Relaxed crystal structures

Mn5RhAs3 (Amm2), relaxed in r2SCAN:
{"group": "Amm2", "cell": {"a": 3.762, "b": 11.431, "c": 6.489}, "sites": [["Mn", "2a", 0, 0, 0], ["Mn", "4d", 0, 0.1952, 0.3661], ["Mn", "4e", 0.5, 0.1302, 0.6997], ["Rh", "2b", 0.5, 0, 0.3077], ["As", "2a", 0, 0, 0.5878], ["As", "4e", 0.5, 0.17, 0.0711]]}
